Relaxed structures from a DFT study of these cases:
- a 2-atom Al cluster on bare Ge(100), with buckled dimers (p(2×2))
- a single Al adatom on bare Ge(100), with buckled dimers (p(2×2))
- a 3-atom Al cluster on bare Ge(100), with buckled dimers (p(2×2))
- a 4-atom Al cluster on bare Ge(100), with buckled dimers (p(2×2))
- a 5-atom Al cluster on bare Ge(100), with buckled dimers (p(2×2))
- a 6-atom Al cluster on bare Ge(100), with buckled dimers (p(2×2))

They can include metastable forms and reference structures, such as a clean host or a free molecule. Learned potentials proposed many of the starting structures, and made any amorphous part.

A slab (Al3Ge56H16), relaxed in PBEsol with the first 32 atoms held:
75
Lattice="11.3135 0 0 0 11.3135 0 0 0 28.2" pbc="T T F"
H 3.683 0.842 2.007
H 9.322 0.855 2
H 4.815 1.974 2.007
H 10.459 1.992 2
H 0.855 3.665 2
H 6.499 3.683 2.007
H 1.992 4.802 2
H 7.63 4.815 2.007
H 3.665 6.512 2
H 9.34 6.499 2.007
H 4.802 7.648 2
H 10.472 7.63 2.007
H 0.842 9.34 2.007
H 6.512 9.322 2
H 1.974 10.472 2.007
H 7.648 10.459 2
Ge 2.828 0 2.938
Ge 8.485 0 2.938
Ge 0 2.828 2.938
Ge 5.657 2.828 2.938
Ge 2.828 5.657 2.938
Ge 8.485 5.657 2.938
Ge 0 8.485 2.938
Ge 5.657 8.485 2.938
Ge 1.414 1.414 4.352
Ge 7.071 1.414 4.352
Ge 4.243 4.242 4.352
Ge 9.899 4.242 4.352
Ge 1.414 7.071 4.352
Ge 7.071 7.071 4.352
Ge 4.243 9.899 4.352
Ge 9.899 9.899 4.352
Ge 5.659 0.008 5.764
Ge 11.278 0.018 5.765
Ge 8.515 2.787 5.77
Ge 2.799 2.866 5.773
Ge 0.038 5.636 5.76
Ge 5.649 5.652 5.758
Ge 2.847 8.452 5.763
Ge 8.467 8.518 5.763
Ge 4.256 1.47 7.133
Ge 7.047 4.184 7.113
Ge 9.919 7.078 7.092
Ge 1.394 9.881 7.101
Ge 4.229 7.029 7.226
Ge 7.089 9.949 7.226
Ge 9.903 1.398 7.285
Ge 1.415 4.262 7.284
Ge 2.759 0.059 8.444
Ge 8.545 5.582 8.407
Ge 11.31 8.473 8.546
Ge 5.662 2.829 8.595
Ge 5.66 8.489 8.576
Ge 11.312 2.836 8.729
Ge 8.43 0.053 8.766
Ge 2.89 5.609 8.768
Ge 7.163 6.996 9.811
Ge 4.176 9.979 9.842
Ge 1.641 1.561 10.105
Ge 9.678 4.134 10.084
Ge 1.47 7.163 10.107
Ge 9.876 9.825 10.086
Ge 7.053 1.562 10.187
Ge 4.28 4.107 10.185
Ge 10.607 6.267 10.821
Ge 0.733 10.736 10.837
Ge 5.055 0.556 11.295
Ge 6.28 5.107 11.279
Ge 8.887 7.968 11.419
Ge 2.445 9.019 11.458
Ge 3.3 2.394 11.789
Ge 8.037 3.28 11.787
Al 6.59 7.325 12.436
Al 4.764 9.652 12.45
Al 5.638 8.437 14.631

A slab (Al3Ge56H16), relaxed in rev-vdW-DF2 with the first 32 atoms held:
75
Lattice="11.3135 0 0 0 11.3135 0 0 0 28.2" pbc="T T F"
H 3.683 0.842 2.007
H 9.322 0.855 2
H 4.815 1.974 2.007
H 10.459 1.992 2
H 0.855 3.665 2
H 6.499 3.683 2.007
H 1.992 4.802 2
H 7.63 4.815 2.007
H 3.665 6.512 2
H 9.34 6.499 2.007
H 4.802 7.648 2
H 10.472 7.63 2.007
H 0.842 9.34 2.007
H 6.512 9.322 2
H 1.974 10.472 2.007
H 7.648 10.459 2
Ge 2.828 0 2.938
Ge 8.485 0 2.938
Ge 0 2.828 2.938
Ge 5.657 2.828 2.938
Ge 2.828 5.657 2.938
Ge 8.485 5.657 2.938
Ge 0 8.485 2.938
Ge 5.657 8.485 2.938
Ge 1.414 1.414 4.352
Ge 7.071 1.414 4.352
Ge 4.243 4.242 4.352
Ge 9.899 4.242 4.352
Ge 1.414 7.071 4.352
Ge 7.071 7.071 4.352
Ge 4.243 9.899 4.352
Ge 9.899 9.899 4.352
Ge 5.66 0.007 5.792
Ge 11.28 0.015 5.792
Ge 8.512 2.791 5.803
Ge 2.801 2.865 5.802
Ge 0.033 5.641 5.791
Ge 5.654 5.65 5.792
Ge 2.848 8.453 5.795
Ge 8.465 8.516 5.795
Ge 4.262 1.471 7.188
Ge 7.051 4.186 7.188
Ge 9.917 7.082 7.16
Ge 1.396 9.888 7.16
Ge 9.9 1.392 7.334
Ge 1.413 4.264 7.334
Ge 4.235 7.031 7.282
Ge 7.078 9.939 7.283
Ge 2.768 0.064 8.526
Ge 8.546 5.593 8.526
Ge 0 8.485 8.639
Ge 5.657 2.828 8.695
Ge 5.656 8.485 8.679
Ge 8.419 0.048 8.842
Ge 0 2.828 8.799
Ge 2.894 5.609 8.841
Ge 7.147 6.989 9.969
Ge 4.167 9.982 9.971
Ge 1.635 1.56 10.211
Ge 9.678 4.096 10.21
Ge 1.463 7.145 10.214
Ge 9.853 9.826 10.214
Ge 7.048 1.544 10.309
Ge 4.265 4.113 10.308
Ge 10.61 6.229 11.004
Ge 0.706 10.74 11.006
Ge 5.047 0.554 11.464
Ge 6.266 5.104 11.463
Ge 8.878 7.974 11.609
Ge 2.438 8.995 11.613
Ge 3.259 2.423 11.954
Ge 8.054 3.235 11.954
Al 6.57 7.322 12.644
Al 4.752 9.649 12.644
Al 5.639 8.47 14.858

A slab (Al4Ge56H16), relaxed in r2SCAN+rVV10 with the first 32 atoms held:
76
Lattice="11.3135 0 0 0 11.3135 0 0 0 28.2" pbc="T T F"
H 3.683 0.842 2.007
H 9.322 0.855 2
H 4.815 1.974 2.007
H 10.459 1.992 2
H 0.855 3.665 2
H 6.499 3.683 2.007
H 1.992 4.802 2
H 7.63 4.815 2.007
H 3.665 6.512 2
H 9.34 6.499 2.007
H 4.802 7.648 2
H 10.472 7.63 2.007
H 0.842 9.34 2.007
H 6.512 9.322 2
H 1.974 10.472 2.007
H 7.648 10.459 2
Ge 2.828 0 2.938
Ge 8.485 0 2.938
Ge 0 2.828 2.938
Ge 5.657 2.828 2.938
Ge 2.828 5.657 2.938
Ge 8.485 5.657 2.938
Ge 0 8.485 2.938
Ge 5.657 8.485 2.938
Ge 1.414 1.414 4.352
Ge 7.071 1.414 4.352
Ge 4.243 4.242 4.352
Ge 9.899 4.242 4.352
Ge 1.414 7.071 4.352
Ge 7.071 7.071 4.352
Ge 4.243 9.899 4.352
Ge 9.899 9.899 4.352
Ge 8.481 2.8 5.76
Ge 2.833 2.856 5.76
Ge 0.024 5.664 5.76
Ge 5.626 5.669 5.77
Ge 2.845 8.451 5.77
Ge 8.469 8.519 5.77
Ge 5.688 11.301 5.77
Ge 11.289 11.305 5.76
Ge 4.278 1.442 7.11
Ge 7.036 4.215 7.111
Ge 9.924 7.109 7.111
Ge 1.389 9.861 7.11
Ge 9.847 1.359 7.211
Ge 1.466 4.298 7.211
Ge 4.253 7.078 7.266
Ge 7.06 9.891 7.266
Ge 8.434 5.708 8.397
Ge 2.879 11.263 8.396
Ge 0 2.828 8.489
Ge 5.657 2.828 8.592
Ge 0 8.484 8.592
Ge 5.657 8.485 8.737
Ge 2.852 5.681 8.779
Ge 8.461 11.289 8.779
Ge 1.46 1.366 9.75
Ge 9.852 4.29 9.75
Ge 7.155 6.986 10.019
Ge 4.157 9.983 10.017
Ge 6.984 1.45 10.149
Ge 4.332 4.207 10.148
Ge 9.934 9.809 10.148
Ge 1.38 7.16 10.15
Ge 3.225 2.274 11.278
Ge 8.09 3.383 11.282
Ge 10.76 6.052 11.281
Ge 0.552 10.916 11.28
Ge 5.089 0.445 11.492
Ge 6.224 5.213 11.497
Ge 8.93 7.916 11.498
Ge 2.382 9.057 11.496
Al 0.992 1.835 12.421
Al 10.331 3.812 12.416
Al 8.25 5.89 12.965
Al 3.075 11.076 12.969

A slab (Al4Ge56H16), relaxed in r2SCAN+rVV10 with the first 32 atoms held:
76
Lattice="11.3135 0 0 0 11.3135 0 0 0 28.2" pbc="T T F"
H 3.683 0.842 2.007
H 9.322 0.855 2
H 4.815 1.974 2.007
H 10.459 1.992 2
H 0.855 3.665 2
H 6.499 3.683 2.007
H 1.992 4.802 2
H 7.63 4.815 2.007
H 3.665 6.512 2
H 9.34 6.499 2.007
H 4.802 7.648 2
H 10.472 7.63 2.007
H 0.842 9.34 2.007
H 6.512 9.322 2
H 1.974 10.472 2.007
H 7.648 10.459 2
Ge 2.828 0 2.938
Ge 8.485 0 2.938
Ge 0 2.828 2.938
Ge 5.657 2.828 2.938
Ge 2.828 5.657 2.938
Ge 8.485 5.657 2.938
Ge 0 8.485 2.938
Ge 5.657 8.485 2.938
Ge 1.414 1.414 4.352
Ge 7.071 1.414 4.352
Ge 4.243 4.242 4.352
Ge 9.899 4.242 4.352
Ge 1.414 7.071 4.352
Ge 7.071 7.071 4.352
Ge 4.243 9.899 4.352
Ge 9.899 9.899 4.352
Ge 8.485 2.801 5.753
Ge 2.829 2.855 5.752
Ge 0.024 5.66 5.752
Ge 5.62 5.676 5.763
Ge 2.852 8.445 5.763
Ge 8.462 8.525 5.764
Ge 5.694 11.294 5.764
Ge 11.29 11.31 5.752
Ge 4.28 1.437 7.096
Ge 7.034 4.219 7.095
Ge 9.918 7.109 7.095
Ge 1.395 9.861 7.095
Ge 9.853 1.364 7.207
Ge 1.461 4.292 7.206
Ge 4.251 7.076 7.275
Ge 7.063 9.894 7.276
Ge 8.421 5.718 8.374
Ge 2.892 11.251 8.375
Ge 0 2.828 8.489
Ge 5.657 2.828 8.565
Ge 0 8.485 8.561
Ge 5.657 8.485 8.74
Ge 2.846 5.673 8.768
Ge 8.467 11.297 8.769
Ge 1.477 1.358 9.726
Ge 9.837 4.299 9.725
Ge 7.161 6.979 10.022
Ge 4.153 9.99 10.022
Ge 6.98 1.46 10.127
Ge 4.334 4.197 10.127
Ge 1.369 7.162 10.123
Ge 9.945 9.808 10.123
Ge 10.762 6.057 11.242
Ge 0.552 10.912 11.243
Ge 3.23 2.279 11.256
Ge 8.084 3.379 11.255
Ge 5.101 0.458 11.5
Ge 6.213 5.2 11.501
Ge 8.945 7.928 11.495
Ge 2.37 9.041 11.496
Al 0.984 1.84 12.387
Al 10.329 3.817 12.388
Al 8.285 5.859 12.903
Al 3.027 11.112 12.902

A slab (Al4Ge56H16), relaxed in r2SCAN+rVV10 with the first 32 atoms held:
76
Lattice="11.3135 0 0 0 11.3135 0 0 0 28.2" pbc="T T F"
H 3.683 0.842 2.007
H 9.322 0.855 2
H 4.815 1.974 2.007
H 10.459 1.992 2
H 0.855 3.665 2
H 6.499 3.683 2.007
H 1.992 4.802 2
H 7.63 4.815 2.007
H 3.665 6.512 2
H 9.34 6.499 2.007
H 4.802 7.648 2
H 10.472 7.63 2.007
H 0.842 9.34 2.007
H 6.512 9.322 2
H 1.974 10.472 2.007
H 7.648 10.459 2
Ge 2.828 0 2.938
Ge 8.485 0 2.938
Ge 0 2.828 2.938
Ge 5.657 2.828 2.938
Ge 2.828 5.657 2.938
Ge 8.485 5.657 2.938
Ge 0 8.485 2.938
Ge 5.657 8.485 2.938
Ge 1.414 1.414 4.352
Ge 7.071 1.414 4.352
Ge 4.243 4.242 4.352
Ge 9.899 4.242 4.352
Ge 1.414 7.071 4.352
Ge 7.071 7.071 4.352
Ge 4.243 9.899 4.352
Ge 9.899 9.899 4.352
Ge 8.471 8.485 5.748
Ge 0.013 0.006 5.751
Ge 2.789 2.847 5.757
Ge 8.502 2.836 5.755
Ge 0.006 5.624 5.781
Ge 5.631 5.697 5.761
Ge 2.877 8.451 5.766
Ge 5.651 11.303 5.755
Ge 4.184 1.397 7.103
Ge 7.079 4.29 7.102
Ge 9.888 7.069 7.126
Ge 1.451 9.89 7.096
Ge 9.936 1.44 7.188
Ge 7.024 9.845 7.191
Ge 1.447 4.254 7.284
Ge 4.248 7.053 7.3
Ge 5.588 2.893 8.385
Ge 0.126 8.393 8.437
Ge 2.851 11.249 8.539
Ge 8.476 11.305 8.504
Ge 8.491 5.654 8.563
Ge 0.001 2.822 8.774
Ge 2.814 5.674 8.792
Ge 5.657 8.495 8.764
Ge 6.959 1.471 9.76
Ge 10.003 9.821 9.776
Ge 4.22 4.062 10.084
Ge 9.952 4.453 10.131
Ge 4.138 9.893 10.135
Ge 1.684 1.362 10.163
Ge 1.328 7.131 10.152
Ge 7.21 7.119 10.176
Al 10.405 1.106 10.834
Ge 6.332 4.948 10.968
Ge 5.163 0.528 11.32
Ge 8.119 3.124 11.261
Ge 9.188 8.059 11.42
Ge 0.678 10.497 11.401
Ge 2.513 8.749 11.693
Ge 3.366 2.383 11.785
Ge 10.957 6.13 11.752
Al 7.393 0.735 12.34
Al 9.582 10.344 12.475
Al 9.648 1.796 13.278

A slab (Al4Ge56H16), relaxed in r2SCAN+rVV10 with the first 32 atoms held:
76
Lattice="11.3135 0 0 0 11.3135 0 0 0 28.2" pbc="T T F"
H 3.683 0.842 2.007
H 9.322 0.855 2
H 4.815 1.974 2.007
H 10.459 1.992 2
H 0.855 3.665 2
H 6.499 3.683 2.007
H 1.992 4.802 2
H 7.63 4.815 2.007
H 3.665 6.512 2
H 9.34 6.499 2.007
H 4.802 7.648 2
H 10.472 7.63 2.007
H 0.842 9.34 2.007
H 6.512 9.322 2
H 1.974 10.472 2.007
H 7.648 10.459 2
Ge 2.828 0 2.938
Ge 8.485 0 2.938
Ge 0 2.828 2.938
Ge 5.657 2.828 2.938
Ge 2.828 5.657 2.938
Ge 8.485 5.657 2.938
Ge 0 8.485 2.938
Ge 5.657 8.485 2.938
Ge 1.414 1.414 4.352
Ge 7.071 1.414 4.352
Ge 4.243 4.242 4.352
Ge 9.899 4.242 4.352
Ge 1.414 7.071 4.352
Ge 7.071 7.071 4.352
Ge 4.243 9.899 4.352
Ge 9.899 9.899 4.352
Ge 5.668 0.005 5.746
Ge 8.502 8.495 5.749
Ge 11.277 0.014 5.777
Ge 8.494 2.792 5.763
Ge 2.785 2.881 5.762
Ge 0.042 5.637 5.764
Ge 5.647 5.648 5.762
Ge 2.84 8.461 5.754
Ge 4.253 1.473 7.077
Ge 7.069 4.205 7.118
Ge 9.935 7.072 7.111
Ge 1.398 9.884 7.109
Ge 4.189 7.009 7.212
Ge 7.099 9.919 7.175
Ge 9.916 1.45 7.284
Ge 1.399 4.251 7.3
Ge 2.791 0.074 8.395
Ge 8.606 5.539 8.421
Ge 5.614 2.845 8.537
Ge 5.695 8.442 8.508
Ge 0.079 8.429 8.556
Ge 8.461 -0.001 8.756
Ge 11.255 2.887 8.792
Ge 2.819 5.657 8.788
Ge 7.184 6.927 9.761
Ge 4.211 9.974 9.776
Ge 1.573 1.487 10.038
Ge 4.256 4.137 10.12
Ge 9.921 9.736 10.112
Ge 7.032 1.671 10.169
Ge 9.811 4.365 10.194
Ge 1.269 7.018 10.198
Al 6.829 10.377 10.869
Ge 0.75 10.672 10.909
Ge 6.212 5.122 11.309
Ge 4.864 0.649 11.381
Ge 8.905 7.827 11.385
Ge 2.544 8.911 11.356
Ge 3.146 2.512 11.705
Ge 8.082 3.348 11.765
Ge 10.839 6.044 11.796
Al 6.393 7.369 12.281
Al 4.756 9.629 12.507
Al 7.477 9.554 13.285

A slab (Al4Ge56H16), relaxed in PBEsol with the first 32 atoms held:
76
Lattice="11.3135 0 0 0 11.3135 0 0 0 28.2" pbc="T T F"
H 3.683 0.842 2.007
H 9.322 0.855 2
H 4.815 1.974 2.007
H 10.459 1.992 2
H 0.855 3.665 2
H 6.499 3.683 2.007
H 1.992 4.802 2
H 7.63 4.815 2.007
H 3.665 6.512 2
H 9.34 6.499 2.007
H 4.802 7.648 2
H 10.472 7.63 2.007
H 0.842 9.34 2.007
H 6.512 9.322 2
H 1.974 10.472 2.007
H 7.648 10.459 2
Ge 2.828 0 2.938
Ge 8.485 0 2.938
Ge 0 2.828 2.938
Ge 5.657 2.828 2.938
Ge 2.828 5.657 2.938
Ge 8.485 5.657 2.938
Ge 0 8.485 2.938
Ge 5.657 8.485 2.938
Ge 1.414 1.414 4.352
Ge 7.071 1.414 4.352
Ge 4.243 4.242 4.352
Ge 9.899 4.242 4.352
Ge 1.414 7.071 4.352
Ge 7.071 7.071 4.352
Ge 4.243 9.899 4.352
Ge 9.899 9.899 4.352
Ge 8.483 2.804 5.758
Ge 2.83 2.853 5.757
Ge 0.02 5.663 5.757
Ge 5.62 5.678 5.77
Ge 2.856 8.443 5.77
Ge 8.46 8.526 5.77
Ge 5.695 11.29 5.77
Ge 11.294 11.306 5.758
Ge 4.284 1.437 7.109
Ge 7.03 4.218 7.113
Ge 9.915 7.11 7.111
Ge 1.396 9.854 7.11
Ge 9.85 1.36 7.207
Ge 1.461 4.295 7.207
Ge 4.255 7.078 7.29
Ge 7.057 9.888 7.29
Ge 8.404 5.735 8.403
Ge 2.908 11.233 8.395
Ge 11.312 2.828 8.485
Ge 5.657 2.825 8.592
Ge -0.001 8.484 8.587
Ge 2.845 5.667 8.773
Ge 5.66 8.48 8.771
Ge 8.468 11.298 8.772
Ge 1.484 1.368 9.725
Ge 9.842 4.301 9.732
Ge 6.987 1.45 10.149
Ge 4.336 4.211 10.148
Ge 7.16 6.983 10.082
Ge 1.383 7.159 10.141
Ge 9.931 9.81 10.14
Ge 4.165 9.99 10.069
Ge 10.758 6.068 11.244
Ge 0.56 10.911 11.225
Ge 3.244 2.269 11.252
Ge 8.079 3.388 11.255
Ge 2.366 9.036 11.527
Ge 5.117 0.461 11.55
Ge 6.199 5.195 11.558
Ge 8.949 7.945 11.552
Al 0.985 1.845 12.389
Al 10.341 3.805 12.387
Al 8.342 5.805 12.881
Al 2.983 11.148 12.884

A slab (Al4Ge56H16), relaxed in rev-vdW-DF2 with the first 32 atoms held:
76
Lattice="11.3135 0 0 0 11.3135 0 0 0 28.2" pbc="T T F"
H 3.683 0.842 2.007
H 9.322 0.855 2
H 4.815 1.974 2.007
H 10.459 1.992 2
H 0.855 3.665 2
H 6.499 3.683 2.007
H 1.992 4.802 2
H 7.63 4.815 2.007
H 3.665 6.512 2
H 9.34 6.499 2.007
H 4.802 7.648 2
H 10.472 7.63 2.007
H 0.842 9.34 2.007
H 6.512 9.322 2
H 1.974 10.472 2.007
H 7.648 10.459 2
Ge 2.828 0 2.938
Ge 8.485 0 2.938
Ge 0 2.828 2.938
Ge 5.657 2.828 2.938
Ge 2.828 5.657 2.938
Ge 8.485 5.657 2.938
Ge 0 8.485 2.938
Ge 5.657 8.485 2.938
Ge 1.414 1.414 4.352
Ge 7.071 1.414 4.352
Ge 4.243 4.242 4.352
Ge 9.899 4.242 4.352
Ge 1.414 7.071 4.352
Ge 7.071 7.071 4.352
Ge 4.243 9.899 4.352
Ge 9.899 9.899 4.352
Ge 2.831 2.85 5.789
Ge 8.483 2.806 5.789
Ge 0.018 5.662 5.789
Ge 5.621 5.677 5.798
Ge 2.852 8.445 5.799
Ge 8.462 8.524 5.799
Ge 5.693 11.293 5.798
Ge 11.295 11.307 5.789
Ge 4.282 1.433 7.174
Ge 7.032 4.223 7.174
Ge 9.916 7.112 7.174
Ge 1.397 9.857 7.174
Ge 9.855 1.367 7.263
Ge 1.458 4.29 7.263
Ge 4.252 7.077 7.338
Ge 7.061 9.893 7.338
Ge 8.405 5.737 8.499
Ge 2.909 11.233 8.499
Ge 0 2.828 8.584
Ge 5.657 2.828 8.679
Ge 0 8.485 8.68
Ge 2.839 5.667 8.848
Ge 5.657 8.485 8.835
Ge 8.475 11.303 8.848
Ge 1.476 1.353 9.86
Ge 9.838 4.303 9.86
Ge 7.141 6.999 10.187
Ge 4.172 9.97 10.187
Ge 6.992 1.445 10.258
Ge 4.322 4.212 10.258
Ge 1.387 7.152 10.259
Ge 9.926 9.817 10.259
Ge 3.239 2.27 11.405
Ge 8.074 3.386 11.405
Ge 10.755 6.07 11.401
Ge 0.558 10.9 11.4
Ge 5.146 0.425 11.695
Ge 6.168 5.231 11.695
Ge 8.908 7.972 11.699
Ge 2.405 8.997 11.699
Al 0.974 1.851 12.556
Al 10.339 3.805 12.556
Al 8.288 5.846 13.137
Al 3.025 11.124 13.136

A slab (Al4Ge56H16), relaxed in PBEsol with the first 32 atoms held:
76
Lattice="11.3135 0 0 0 11.3135 0 0 0 28.2" pbc="T T F"
H 3.683 0.842 2.007
H 9.322 0.855 2
H 4.815 1.974 2.007
H 10.459 1.992 2
H 0.855 3.665 2
H 6.499 3.683 2.007
H 1.992 4.802 2
H 7.63 4.815 2.007
H 3.665 6.512 2
H 9.34 6.499 2.007
H 4.802 7.648 2
H 10.472 7.63 2.007
H 0.842 9.34 2.007
H 6.512 9.322 2
H 1.974 10.472 2.007
H 7.648 10.459 2
Ge 2.828 0 2.938
Ge 8.485 0 2.938
Ge 0 2.828 2.938
Ge 5.657 2.828 2.938
Ge 2.828 5.657 2.938
Ge 8.485 5.657 2.938
Ge 0 8.485 2.938
Ge 5.657 8.485 2.938
Ge 1.414 1.414 4.352
Ge 7.071 1.414 4.352
Ge 4.243 4.242 4.352
Ge 9.899 4.242 4.352
Ge 1.414 7.071 4.352
Ge 7.071 7.071 4.352
Ge 4.243 9.899 4.352
Ge 9.899 9.899 4.352
Ge 0.015 0.005 5.757
Ge 2.788 2.847 5.762
Ge 8.501 2.838 5.761
Ge 0.004 5.624 5.782
Ge 5.63 5.7 5.768
Ge 2.88 8.45 5.772
Ge 8.472 8.484 5.757
Ge 5.649 11.306 5.758
Ge 4.188 1.4 7.113
Ge 7.092 4.306 7.115
Ge 9.888 7.062 7.138
Ge 1.468 9.904 7.109
Ge 9.945 1.448 7.198
Ge 7.014 9.842 7.2
Ge 1.453 4.267 7.287
Ge 4.248 7.054 7.315
Ge 5.586 2.911 8.388
Ge 0.146 8.381 8.433
Ge 8.473 11.309 8.513
Ge 8.493 5.658 8.605
Ge 2.854 11.266 8.569
Ge 0.016 2.835 8.793
Ge 2.809 5.68 8.817
Ge 5.649 8.502 8.79
Ge 6.961 1.49 9.773
Ge 9.995 9.784 9.771
Ge 4.204 4.046 10.099
Ge 1.662 1.373 10.194
Ge 9.963 4.452 10.171
Ge 1.322 7.142 10.186
Ge 7.207 7.129 10.206
Ge 4.118 9.89 10.17
Al 10.253 1.094 10.659
Ge 6.335 4.937 10.95
Ge 5.152 0.538 11.332
Ge 8.111 3.141 11.305
Ge 0.639 10.546 11.37
Ge 9.191 8.049 11.454
Ge 2.463 8.786 11.738
Ge 3.367 2.377 11.815
Ge 10.953 6.137 11.786
Al 7.404 0.721 12.331
Al 9.588 10.35 12.483
Al 9.73 1.78 13.203

A slab (Al4Ge56H16), relaxed in rev-vdW-DF2 with the first 32 atoms held:
76
Lattice="11.3135 0 0 0 11.3135 0 0 0 28.2" pbc="T T F"
H 3.683 0.842 2.007
H 9.322 0.855 2
H 4.815 1.974 2.007
H 10.459 1.992 2
H 0.855 3.665 2
H 6.499 3.683 2.007
H 1.992 4.802 2
H 7.63 4.815 2.007
H 3.665 6.512 2
H 9.34 6.499 2.007
H 4.802 7.648 2
H 10.472 7.63 2.007
H 0.842 9.34 2.007
H 6.512 9.322 2
H 1.974 10.472 2.007
H 7.648 10.459 2
Ge 2.828 0 2.938
Ge 8.485 0 2.938
Ge 0 2.828 2.938
Ge 5.657 2.828 2.938
Ge 2.828 5.657 2.938
Ge 8.485 5.657 2.938
Ge 0 8.485 2.938
Ge 5.657 8.485 2.938
Ge 1.414 1.414 4.352
Ge 7.071 1.414 4.352
Ge 4.243 4.242 4.352
Ge 9.899 4.242 4.352
Ge 1.414 7.071 4.352
Ge 7.071 7.071 4.352
Ge 4.243 9.899 4.352
Ge 9.899 9.899 4.352
Ge 0.009 0.008 5.79
Ge 2.791 2.845 5.793
Ge 8.501 2.836 5.794
Ge 11.312 5.628 5.817
Ge 5.634 5.695 5.798
Ge 2.876 8.454 5.803
Ge 8.475 8.483 5.783
Ge 5.649 11.307 5.786
Ge 4.185 1.39 7.176
Ge 7.079 4.289 7.182
Ge 9.879 7.065 7.206
Ge 7.024 9.848 7.246
Ge 1.45 9.893 7.172
Ge 9.934 1.44 7.263
Ge 1.447 4.258 7.342
Ge 4.248 7.053 7.362
Ge 5.582 2.89 8.498
Ge 0.13 8.386 8.548
Ge 8.468 11.303 8.612
Ge 8.477 5.657 8.69
Ge 2.85 11.25 8.656
Ge 5.66 8.507 8.849
Ge 0.002 2.825 8.87
Ge 2.81 5.676 8.884
Ge 6.958 1.468 9.917
Ge 9.998 9.816 9.922
Ge 4.202 4.061 10.215
Ge 1.685 1.389 10.301
Ge 9.978 4.464 10.27
Ge 1.331 7.119 10.3
Ge 7.199 7.15 10.325
Ge 4.138 9.876 10.278
Al 10.373 1.11 10.955
Ge 6.319 4.965 11.136
Ge 8.122 3.136 11.445
Ge 5.156 0.528 11.495
Ge 9.197 8.049 11.603
Ge 0.697 10.503 11.553
Ge 2.542 8.718 11.886
Ge 3.348 2.411 11.979
Ge 10.986 6.097 11.954
Al 7.406 0.721 12.538
Al 9.603 10.34 12.686
Al 9.718 1.837 13.47

A slab (Al5Ge56H16, net moment 1 μB), relaxed in r2SCAN+rVV10 with the first 32 atoms held:
77
Lattice="11.3135 0 0 0 11.3135 0 0 0 28.2" pbc="T T F"
H 3.683 0.842 2.007
H 9.322 0.855 2
H 4.815 1.974 2.007
H 10.459 1.992 2
H 0.855 3.665 2
H 6.499 3.683 2.007
H 1.992 4.802 2
H 7.63 4.815 2.007
H 3.665 6.512 2
H 9.34 6.499 2.007
H 4.802 7.648 2
H 10.472 7.63 2.007
H 0.842 9.34 2.007
H 6.512 9.322 2
H 1.974 10.472 2.007
H 7.648 10.459 2
Ge 2.828 0 2.938
Ge 8.485 0 2.938
Ge 0 2.828 2.938
Ge 5.657 2.828 2.938
Ge 2.828 5.657 2.938
Ge 8.485 5.657 2.938
Ge 0 8.485 2.938
Ge 5.657 8.485 2.938
Ge 1.414 1.414 4.352
Ge 7.071 1.414 4.352
Ge 4.243 4.242 4.352
Ge 9.899 4.242 4.352
Ge 1.414 7.071 4.352
Ge 7.071 7.071 4.352
Ge 4.243 9.899 4.352
Ge 9.899 9.899 4.352
Ge 11.308 0.034 5.766
Ge 2.789 2.831 5.761
Ge 8.525 2.826 5.761
Ge 0.005 5.623 5.766
Ge 5.658 5.693 5.761
Ge 2.865 8.476 5.766
Ge 8.448 8.494 5.766
Ge 5.656 11.277 5.761
Ge 4.187 1.361 7.1
Ge 7.127 4.295 7.1
Ge 9.854 7.029 7.105
Ge 1.459 9.941 7.105
Ge 9.928 1.449 7.252
Ge 1.386 4.207 7.251
Ge 4.281 7.096 7.251
Ge 7.033 9.873 7.252
Ge 5.657 2.828 8.294
Ge 0 8.485 8.341
Ge 8.474 0.011 8.601
Ge 2.838 5.646 8.6
Ge 8.496 5.668 8.617
Ge 2.817 11.302 8.617
Ge 0 2.828 8.823
Ge 5.657 8.485 8.823
Ge 6.97 1.515 9.838
Ge 4.343 4.142 9.836
Ge 1.336 7.149 9.841
Ge 9.976 9.822 9.841
Ge 1.457 1.314 10.199
Ge 9.857 4.344 10.197
Ge 7.171 7.028 10.199
Ge 4.141 9.941 10.197
Ge 5.237 0.578 11.382
Ge 3.408 2.412 11.381
Ge 7.907 3.248 11.382
Ge 6.072 5.077 11.381
Ge 10.93 6.258 11.461
Ge 9.087 8.101 11.461
Ge 2.226 8.869 11.46
Ge 0.384 10.712 11.461
Al 1.93 6.554 12.465
Al 9.382 10.416 12.463
Al 7.443 1.042 12.654
Al 3.868 4.616 12.664
Al 5.655 2.829 13.637
